Relaxed crystal structures

Ca2TcO4 (Pbam), relaxed in r2SCAN:
{"group": "Pbam", "cell": {"a": 5.703, "b": 9.593, "c": 3.201}, "sites": [["Ca", "4g", 0.0752, 0.3181, 0], ["Tc", "2b", 0, 0, 0.5], ["O", "4g", 0.2196, 0.0467, 0], ["O", "4h", 0.1332, 0.8065, 0.5]]}

Na2IrO4 (Pbam), relaxed in r2SCAN:
{"group": "Pbam", "cell": {"a": 5.612, "b": 9.637, "c": 3.121}, "sites": [["Na", "4g", 0.062, 0.3219, 0], ["Ir", "2b", 0, 0, 0.5], ["O", "4g", 0.2068, 0.0482, 0], ["O", "4h", 0.1247, 0.8246, 0.5]]}

Mg2TcO4 (C2/c), relaxed in r2SCAN:
{"group": "C2/c", "cell": {"a": 6.001, "b": 11.549, "c": 5.159, "beta": 122.91}, "sites": [["Tc", "4e", 0, 0.9394, 0.25], ["Mg", "4e", 0, 0.2031, 0.25], ["Mg", "4e", 0, 0.6718, 0.25], ["O", "8f", 0.2132, 0.0688, 0.2151], ["O", "8f", 0.7766, 0.8093, 0.2587]]}

Zn2TcO4 (Imma), relaxed in r2SCANh:
{"group": "Imma", "cell": {"a": 5.947, "b": 5.963, "c": 8.737}, "sites": [["Tc", "4a", 0, 0, 0], ["Zn", "4d", 0.25, 0.25, 0.75], ["Zn", "4e", 0, 0.25, 0.3592], ["O", "8h", 0, 0.9849, 0.2286], ["O", "8i", 0.2326, 0.25, 1.0009]]}

Cd2ReO4 (Imm2), relaxed in r2SCAN:
{"group": "Imm2", "cell": {"a": 5.788, "b": 6.463, "c": 9.861}, "sites": [["Cd", "2a", 0, 0, 0], ["Cd", "2b", 0, 0.5, 0.2304], ["Cd", "4d", 0, 0.2471, 0.5947], ["Re", "4c", 0.286, 0, 0.3555], ["O", "4c", 0.2589, 0, 0.5577], ["O", "4c", 0.2606, 0, 0.1544], ["O", "4d", 0, 0.2069, 0.3571], ["O", "4d", 0, 0.252, 0.8482]]}

Mg2MnO4 (Imma), relaxed in r2SCAN:
{"group": "Imma", "cell": {"a": 5.851, "b": 5.826, "c": 8.404}, "sites": [["Mn", "4a", 0, 0, 0], ["Mg", "4d", 0.25, 0.25, 0.75], ["Mg", "4e", 0, 0.25, 0.3604], ["O", "8h", 0, 0.986, 0.2228], ["O", "8i", 0.2202, 0.25, 0.9987]]}

Zn2TcO4 (P4122), relaxed in r2SCAN:
{"group": "P4_122", "cell": {"a": 6.064, "c": 8.465}, "sites": [["Zn", "4a", 0, 0.2385, 0], ["Tc", "4b", 0.5, 0.2516, 0], ["Zn", "4c", 0.2442, 0.2442, 0.375], ["O", "8d", 0.9754, 0.7378, 0.2542], ["O", "8d", 0.5112, 0.257, 0.2396]]}
